Relaxed surfaces of Zn2BeO3 (Cmc21)

Miller indices refer to the conventional cell with roughly a = 9.1 Å, b = 5.3 Å, c = 4.9 Å. A slab's termination, or an adsorbate's site, needn't be the most stable one. Unless it was free, the lattice is the bulk crystal's, which may come from another functional.

A (100) slab (6 Be, 18 O and 12 Zn atoms), relaxed in r2SCAN+rVV10 with the first 12 atoms held:
36
Lattice="4.842 0 0 0 5.2803 0 0 0 26.3356" pbc="T T F"
O 4.054 0.641 11.55
Be 2.398 0.823 11.55
Be 4.818 4.457 11.55
O 1.633 4.64 11.55
O 1.94 1.657 12.896
O 4.361 3.624 12.896
Zn 4.804 1.711 13.014
Zn 2.383 3.569 13.014
Zn 2.383 0.929 14.667
Zn 4.804 4.351 14.667
O 4.361 0.983 14.785
O 1.94 4.297 14.785
O 1.571 2.044 7.063
O 3.992 3.236 7.063
Be 0.063 2.03 7.285
Be 2.484 3.25 7.285
O 4.353 0.976 8.326
O 1.932 4.304 8.326
Zn 2.386 0.901 8.375
Zn 4.807 4.379 8.375
Zn 4.816 1.72 10.111
Zn 2.395 3.56 10.111
O 1.948 1.648 10.194
O 4.369 3.633 10.194
Be 4.818 1.824 16.122
O 1.633 1.994 16.131
O 4.054 3.287 16.131
Be 2.397 3.457 16.122
O 4.353 0.993 17.48
O 1.932 4.288 17.48
Zn 2.383 0.907 17.615
Zn 4.804 4.374 17.615
Zn 0.087 1.882 19.119
Zn 2.508 3.399 19.119
O 1.933 1.613 19.37
O 4.354 3.667 19.37

A (310) slab (8 Be, 24 O and 16 Zn atoms), relaxed in r2SCAN+rVV10:
48
Lattice="4.842 0 0 0 9.1495 0 0 0 23.1687" pbc="T T F"
O 4.38 6.11 6.95
O 4.362 0.209 7.316
Zn 2.551 6.085 7.31
O 3.981 2.839 7.414
Zn 2.509 0.164 7.455
Be 2.501 2.999 7.604
O 1.902 4.399 7.949
Zn 4.784 4.488 7.889
Be 4.772 1.588 8.007
O 1.606 1.768 7.981
Zn 4.802 7.644 8.025
O 1.927 7.646 8.234
O 4.341 1.528 9.668
Zn 2.376 1.546 9.855
Zn 2.384 4.664 9.894
O 4.348 4.757 9.888
O 4.036 7.418 9.912
Be 2.395 7.58 9.86
Be 4.794 6.148 10.62
O 1.614 6.318 10.563
O 1.923 8.964 10.602
Zn 4.784 9.059 10.649
Zn 4.774 3.069 10.775
O 1.914 3.083 10.946
O 4.335 6.088 12.223
Zn 2.353 6.103 12.394
Zn 2.363 0.113 12.52
Be 2.373 3.024 12.548
O 4.344 0.208 12.567
O 4.035 2.854 12.605
Be 4.816 1.592 13.309
O 1.615 1.754 13.256
O 1.927 4.415 13.281
Zn 4.805 4.508 13.274
Zn 4.797 7.626 13.314
O 1.92 7.644 13.501
O 4.348 1.525 14.935
Zn 2.381 1.528 15.144
O 4.323 4.773 15.22
O 4.027 7.404 15.188
Be 2.351 7.584 15.162
Zn 2.363 4.684 15.279
Be 0.08 6.173 15.565
Zn 0.088 9.008 15.713
O 1.56 6.333 15.755
Zn 0.13 3.087 15.858
O 1.941 8.963 15.852
O 1.959 3.062 16.218

A (100) slab (6 Be, 18 O and 12 Zn atoms), relaxed in r2SCAN+rVV10:
36
Lattice="4.842 0 0 0 5.2803 0 0 0 26.0282" pbc="T T F"
O 4.359 0.993 7.047
O 1.938 4.287 7.047
Zn 2.488 0.814 7.139
Zn 0.067 4.466 7.139
Be 4.81 1.814 8.368
O 1.629 1.995 8.41
O 4.05 3.285 8.41
Be 2.389 3.466 8.368
O 4.349 0.985 9.767
O 1.928 4.295 9.767
Zn 2.365 0.935 9.912
Zn 4.786 4.346 9.912
Zn 4.783 1.705 11.542
Zn 2.362 3.575 11.542
O 1.92 1.661 11.671
O 4.341 3.619 11.671
O 4.035 0.64 13.014
Be 2.378 0.825 13.014
Be 4.799 4.455 13.014
O 1.614 4.64 13.014
O 1.92 1.661 14.357
O 4.341 3.619 14.357
Zn 4.783 1.705 14.486
Zn 2.362 3.575 14.486
Zn 2.365 0.935 16.116
Zn 4.786 4.346 16.116
O 4.349 0.985 16.261
O 1.928 4.295 16.261
O 1.629 1.995 17.618
O 4.05 3.285 17.618
Be 4.81 1.814 17.66
Be 2.389 3.466 17.66
Zn 2.488 0.814 18.889
Zn 0.067 4.466 18.889
O 4.359 0.993 18.982
O 1.938 4.287 18.982

A (010) slab (8 Be, 24 O and 16 Zn atoms), relaxed in r2SCAN+rVV10:
48
Lattice="4.842 0 0 0 9.1607 0 0 0 23.2194" pbc="T T F"
O 1.581 0 7.066
O 1.942 3.244 7.316
O 1.942 5.917 7.316
Be 0.158 0 7.522
Zn 0.101 3.09 7.509
Zn 0.101 6.07 7.509
Zn 2.379 1.49 7.924
Zn 2.379 7.67 7.924
O 4.331 1.335 7.998
O 4.331 7.826 7.998
Be 2.376 4.58 8.071
O 4.043 4.58 8.32
O 1.598 4.58 9.623
Be 4.802 4.58 9.84
O 1.917 1.346 9.933
O 1.917 7.815 9.933
Zn 4.796 1.464 9.962
Zn 4.796 7.696 9.962
O 4.329 3.236 10.635
O 4.329 5.925 10.635
Zn 2.351 3.108 10.651
Zn 2.351 6.053 10.651
Be 2.361 0 10.75
O 4.017 0 10.982
O 1.596 0 12.238
Be 4.782 0 12.469
Zn 4.772 3.108 12.568
O 1.908 3.236 12.584
O 1.908 5.925 12.584
Zn 4.772 6.053 12.568
O 4.338 1.346 13.286
Zn 2.375 1.464 13.257
Zn 2.375 7.696 13.257
O 4.338 7.815 13.286
Be 2.381 4.58 13.38
O 4.019 4.58 13.596
O 1.622 4.58 14.899
Be 4.797 4.58 15.148
O 1.91 1.335 15.222
O 1.91 7.826 15.222
Zn 4.8 1.49 15.296
Zn 4.8 7.67 15.296
Be 2.579 0 15.698
Zn 2.522 3.09 15.711
Zn 2.522 6.07 15.711
O 4.363 3.244 15.903
O 4.363 5.917 15.903
O 4.002 0 16.153

A (110) slab (6 Be, 18 O and 12 Zn atoms), relaxed in r2SCAN+rVV10:
36
Lattice="4.842 0 0 0 5.2868 0 0 0 26.5542" pbc="T T F"
O 1.567 3.635 7.06
O 4.349 1.961 7.175
Zn 2.491 2.031 7.271
Be 0.125 3.346 7.433
O 4.324 4.282 8.54
Zn 2.364 4.425 8.625
Zn 4.8 0.885 8.713
O 1.926 1.014 8.858
O 1.929 3.328 10.238
Be 2.389 1.744 10.269
Zn 4.793 3.431 10.28
O 4.045 1.627 10.411
O 1.622 1.005 11.531
Be 4.806 0.913 11.688
Zn 2.371 4.492 11.752
O 4.349 4.62 11.768
O 4.351 1.673 13.082
Zn 2.373 1.746 13.185
Zn 4.794 3.566 13.369
O 1.93 3.64 13.472
O 1.928 0.693 14.786
Zn 4.792 0.82 14.802
Be 2.385 4.4 14.866
O 4.042 4.307 15.023
O 1.624 3.685 16.143
Zn 2.372 1.881 16.275
O 4.35 1.984 16.317
Be 4.81 3.568 16.286
O 4.347 4.299 17.696
Zn 2.379 4.428 17.842
Zn 4.785 0.888 17.929
O 1.903 1.031 18.015
Be 2.546 1.967 19.121
Zn 0.07 3.281 19.284
O 1.928 3.351 19.38
O 3.988 1.677 19.494
